Relaxed crystal structures

CaMnF4 (I4/mcm), relaxed in r2SCAN+U:
{"group": "I4/mcm", "cell": {"a": 5.343, "c": 10.664}, "sites": [["Ca", "4a", 0, 0, 0.25], ["Mn", "4d", 0, 0.5, 0], ["F", "16l", 0.2204, 0.7204, 0.1231]]}

ZnMnF4 (I41md), relaxed in r2SCAN+U:
{"group": "I4_1md", "cell": {"a": 6.782, "c": 6.444}, "sites": [["Mn", "4a", 0, 0, 0], ["Zn", "4a", 0, 0, 0.5002], ["F", "8b", 0, 0.3062, 0.9897], ["F", "8b", 0, 0.3029, 0.5097]]}

LiMn2F5 (I41/amd), relaxed in r2SCAN+U:
{"group": "I4_1/amd", "origin": 2, "cell": {"a": 5.853, "c": 13.339}, "sites": [["Mn", "8c", 0, 0, 0], ["Li", "4b", 0, 0.25, 0.375], ["F", "4a", 0, 0.75, 0.125], ["F", "16h", 0, 0.5209, 0.3009]]}

MgMnF4 (I41md), relaxed in r2SCAN+U:
{"group": "I4_1md", "cell": {"a": 6.718, "c": 6.385}, "sites": [["Mn", "4a", 0, 0, 0], ["Mg", "4a", 0, 0, 0.4986], ["F", "8b", 0, 0.3073, 0.9841], ["F", "8b", 0, 0.3015, 0.513]]}

LiMnF4 (I41md), relaxed in r2SCAN+U:
{"group": "I4_1md", "cell": {"a": 6.76, "c": 5.839}, "sites": [["Mn", "4a", 0, 0, 0], ["Li", "4a", 0, 0, 0.486], ["F", "8b", 0, 0.3163, 0.0094], ["F", "8b", 0, 0.3103, 0.4761]]}

Mn2HF3 (Cc), relaxed in r2SCAN+U:
{"group": "Cc", "cell": {"a": 6.431, "b": 9.623, "c": 5.794, "beta": 124}, "sites": [["Mn", "4a", 0, 0.8886, 0], ["Mn", "4a", 0.4619, 0.8778, -0.0321], ["H", "4a", 0.1391, 0.0275, 0.2997], ["F", "4a", 0.8407, 0.7272, 0.6958], ["F", "4a", 0.6362, 0.0252, 0.2881], ["F", "4a", 0.3296, 0.7176, 0.6779]]}

MgMnHF3 (Cc), relaxed in r2SCAN+U:
{"group": "Cc", "cell": {"a": 6.325, "b": 9.308, "c": 5.573, "beta": 123.27}, "sites": [["Mn", "4a", 0, 0.8921, 0], ["Mg", "4a", 0.4889, 0.8712, -0.0064], ["H", "4a", 0.1401, 0.0268, 0.2998], ["F", "4a", 0.8474, 0.7258, 0.6901], ["F", "4a", 0.618, 0.0248, 0.2876], ["F", "4a", 0.3236, 0.7247, 0.6866]]}

ZnMnF4 (P21/c), relaxed in r2SCAN+U:
{"group": "P2_1/c", "cell": {"a": 5.745, "b": 4.819, "c": 5.751, "beta": 111.72}, "sites": [["Mn", "2a", 0, 0, 0], ["Zn", "2d", 0.5, 0, 0.5], ["F", "4e", 0.1588, 0.3184, 0.8609], ["F", "4e", 0.3573, 0.796, 0.1617]]}

ZnMnF4 (P2/c), relaxed in r2SCAN+U:
{"group": "P2/c", "cell": {"a": 4.826, "b": 5.724, "c": 5.256, "beta": 88.15}, "sites": [["Mn", "2e", 0, 0.1744, 0.25], ["Zn", "2f", 0.5, 0.6606, 0.25], ["F", "4g", 0.2752, 0.3959, 0.4321], ["F", "4g", 0.2349, 0.8872, 0.4089]]}
